Relaxed surfaces of V4W5Mo2 (C2/m)

Miller indices refer to the conventional cell with roughly a = 27.9 Å, b = 4.4 Å, c = 2.7 Å, beta = 93.8°. A slab's termination, or an adsorbate's site, needn't be the most stable one. Unless it was free, the lattice is the bulk crystal's, which may come from another functional.

A (100) slab (2 Mo, 4 V and 5 W atoms), relaxed in RPBE with the first 6 atoms held:
11
Lattice="2.7286 0 0 0 4.4078 0 0 0 27.448" pbc="T T F"
V 0.188 0 6.324
W 1.86 2.204 7.36
V 0.933 0 8.578
Mo 0.009 2.204 9.9
W 1.833 0 11.166
V 0.909 2.204 12.444
W 0.018 0 13.71
W 1.83 2.204 15.008
V 0.937 0 16.312
W 2.704 2.204 17.55
Mo 1.703 0 18.663

A (100) slab with H2O added as an adsorbate (2 H, 8 Mo, 1 O, 16 V and 20 W atoms), relaxed in RPBE with the first 24 atoms held:
47
Lattice="5.4572 4.4078 0 -5.4572 4.4078 0 0 0 27.448" pbc="T T F"
Mo -3.76 4.408 6.282
Mo -1.031 4.408 6.282
Mo 1.697 4.408 6.282
Mo 4.426 4.408 6.282
W -0.032 2.204 7.395
W 2.696 2.204 7.395
W -0.032 6.612 7.395
W 2.696 6.612 7.395
V -4.529 4.408 8.632
V -1.8 4.408 8.632
V 0.928 4.408 8.632
V 3.657 4.408 8.632
W -0.909 2.204 9.939
W 1.82 2.204 9.939
W -0.909 6.612 9.939
W 1.82 6.612 9.939
W -5.447 4.408 11.229
W -2.719 4.408 11.229
W 0.01 4.408 11.229
W 2.738 4.408 11.229
V -1.82 2.204 12.504
V 0.909 2.204 12.504
V -1.82 6.612 12.504
V 0.909 6.612 12.504
W -3.628 4.409 13.777
W -0.898 4.407 13.777
W 1.829 4.407 13.777
W 4.555 4.409 13.776
Mo -2.723 2.202 15.046
Mo 0.009 2.201 15.048
Mo 2.733 2.207 15.046
Mo 0.008 6.614 15.04
V -4.526 4.409 16.357
V -1.813 4.407 16.365
V 0.922 4.408 16.37
V 3.662 4.408 16.378
W -0.882 2.198 17.587
W 1.842 2.203 17.595
W -0.88 6.603 17.572
W 1.841 6.616 17.586
V -2.618 4.416 18.618
V 0.161 4.42 18.623
V 2.871 4.422 18.647
V -5.295 4.411 18.703
O 4.189 3.951 20.472
H -1.322 7.37 20.483
H 4.132 4.312 21.378

A (100) slab with H2O added as an adsorbate (2 H, 8 Mo, 1 O, 16 V and 20 W atoms), relaxed in RPBE with the first 24 atoms held:
47
Lattice="5.4572 4.4078 0 -5.4572 4.4078 0 0 0 27.448" pbc="T T F"
Mo -3.76 4.408 6.282
Mo -1.031 4.408 6.282
Mo 1.697 4.408 6.282
Mo 4.426 4.408 6.282
W -0.032 2.204 7.395
W 2.696 2.204 7.395
W -0.032 6.612 7.395
W 2.696 6.612 7.395
V -4.529 4.408 8.632
V -1.8 4.408 8.632
V 0.928 4.408 8.632
V 3.657 4.408 8.632
W -0.909 2.204 9.939
W 1.82 2.204 9.939
W -0.909 6.612 9.939
W 1.82 6.612 9.939
W -5.447 4.408 11.229
W -2.719 4.408 11.229
W 0.01 4.408 11.229
W 2.738 4.408 11.229
V -1.82 2.204 12.504
V 0.909 2.204 12.504
V -1.82 6.612 12.504
V 0.909 6.612 12.504
W -3.628 4.408 13.776
W -0.898 4.408 13.776
W 1.828 4.407 13.777
W 4.556 4.409 13.775
Mo -2.723 2.201 15.044
Mo 0.006 2.199 15.046
Mo -2.722 6.615 15.044
Mo 0.006 6.617 15.043
V -4.523 4.405 16.35
V -1.812 4.409 16.358
V 0.917 4.407 16.372
V 3.655 4.41 16.376
W -0.885 2.189 17.598
W 1.831 2.188 17.575
W -0.886 6.621 17.599
W 1.836 6.622 17.575
V -2.589 4.421 18.597
V 0.155 4.408 18.626
V 2.85 4.412 18.605
V -5.307 4.405 18.754
H -0.378 7.224 20.534
O -0.158 8.139 20.849
H 0.72 8.052 21.269

A (100) slab with H2O added as an adsorbate (2 H, 8 Mo, 1 O, 16 V and 20 W atoms), relaxed in RPBE with the first 24 atoms held:
47
Lattice="5.4572 4.4078 0 -5.4572 4.4078 0 0 0 27.448" pbc="T T F"
V -5.269 4.408 6.324
V -2.54 4.408 6.324
V 0.188 4.408 6.324
V 2.917 4.408 6.324
W -0.868 2.204 7.36
W 1.86 2.204 7.36
W -0.868 6.612 7.36
W 1.86 6.612 7.36
V -4.524 4.408 8.578
V -1.796 4.408 8.578
V 0.933 4.408 8.578
V 3.661 4.408 8.578
Mo -2.719 2.204 9.9
Mo 0.009 2.204 9.9
Mo -2.719 6.612 9.9
Mo 0.009 6.612 9.9
W -3.624 4.408 11.166
W -0.895 4.408 11.166
W 1.833 4.408 11.166
W 4.562 4.408 11.166
V -1.82 2.204 12.444
V 0.909 2.204 12.444
V -1.82 6.612 12.444
V 0.909 6.612 12.444
W -5.441 4.409 13.715
W -2.711 4.408 13.709
W 0.018 4.408 13.71
W 2.745 4.408 13.713
W -0.901 2.207 15.009
W 1.828 2.201 15.009
W -0.901 6.61 15.008
W 1.828 6.615 15.008
V -4.522 4.408 16.302
V -1.794 4.41 16.314
V 0.94 4.407 16.312
V 3.661 4.409 16.309
W -0.014 2.192 17.548
W -0.022 6.62 17.549
W -2.749 2.221 17.56
W 2.708 2.188 17.558
Mo 4.398 4.415 18.647
Mo -3.709 4.399 18.726
Mo -0.995 4.412 18.66
Mo 1.699 4.405 18.66
H 0.888 7.144 20.689
O -4.051 3.516 20.989
H -3.173 3.14 21.188

A (100) slab with NH3 added as an adsorbate (3 H, 8 Mo, 1 N, 16 V and 20 W atoms), relaxed in RPBE with the first 24 atoms held:
48
Lattice="5.4572 4.4078 0 -5.4572 4.4078 0 0 0 27.448" pbc="T T F"
Mo -3.76 4.408 6.282
Mo -1.031 4.408 6.282
Mo 1.697 4.408 6.282
Mo 4.426 4.408 6.282
W -0.032 2.204 7.395
W 2.696 2.204 7.395
W -0.032 6.612 7.395
W 2.696 6.612 7.395
V -4.529 4.408 8.632
V -1.8 4.408 8.632
V 0.928 4.408 8.632
V 3.657 4.408 8.632
W -0.909 2.204 9.939
W 1.82 2.204 9.939
W -0.909 6.612 9.939
W 1.82 6.612 9.939
W -5.447 4.408 11.229
W -2.719 4.408 11.229
W 0.01 4.408 11.229
W 2.738 4.408 11.229
V -1.82 2.204 12.504
V 0.909 2.204 12.504
V -1.82 6.612 12.504
V 0.909 6.612 12.504
W -3.625 4.408 13.778
W -0.901 4.408 13.778
W 1.827 4.408 13.774
W 4.558 4.408 13.775
Mo 0.005 2.207 15.044
Mo 2.734 2.21 15.046
Mo 0.006 6.609 15.043
Mo 2.734 6.605 15.046
V 3.663 4.407 16.343
V -4.541 4.408 16.359
V -1.814 4.408 16.375
V 0.922 4.408 16.373
W -0.901 2.186 17.575
W 1.838 2.219 17.606
W -0.899 6.63 17.573
W 1.839 6.596 17.608
V -5.324 4.409 18.59
V -2.566 4.408 18.629
V 0.129 4.41 18.59
V 2.864 4.403 18.764
N 2.723 4.362 20.986
H 3.328 3.603 21.314
H 1.788 4.2 21.368
H 3.073 5.249 21.359

A (100) slab with NH3 added as an adsorbate (3 H, 8 Mo, 1 N, 16 V and 20 W atoms), relaxed in RPBE with the first 24 atoms held:
48
Lattice="5.4572 4.4078 0 -5.4572 4.4078 0 0 0 27.448" pbc="T T F"
V -5.269 4.408 6.324
V -2.54 4.408 6.324
V 0.188 4.408 6.324
V 2.917 4.408 6.324
W -0.868 2.204 7.36
W 1.86 2.204 7.36
W -0.868 6.612 7.36
W 1.86 6.612 7.36
V -4.524 4.408 8.578
V -1.796 4.408 8.578
V 0.933 4.408 8.578
V 3.661 4.408 8.578
Mo -2.719 2.204 9.9
Mo 0.009 2.204 9.9
Mo -2.719 6.612 9.9
Mo 0.009 6.612 9.9
W -3.624 4.408 11.166
W -0.895 4.408 11.166
W 1.833 4.408 11.166
W 4.562 4.408 11.166
V -1.82 2.204 12.444
V 0.909 2.204 12.444
V -1.82 6.612 12.444
V 0.909 6.612 12.444
W -5.443 4.408 13.713
W -2.714 4.408 13.716
W 0.019 4.408 13.707
W 2.747 4.408 13.711
W -0.901 2.208 15.009
W 1.827 2.207 15.008
W -0.901 6.607 15.01
W 1.827 6.608 15.008
V -4.528 4.407 16.311
V -1.795 4.408 16.287
V 0.937 4.407 16.311
V 3.669 4.409 16.315
W -2.742 2.218 17.546
W -2.744 6.599 17.546
W -0.019 2.229 17.569
W -0.019 6.586 17.57
Mo -3.795 4.407 18.635
Mo -0.962 4.409 18.747
Mo 1.742 4.408 18.66
Mo 4.422 4.407 18.667
N -1.343 4.5 21.086
H -1.843 5.361 21.319
H -1.902 3.708 21.411
H -0.462 4.498 21.607
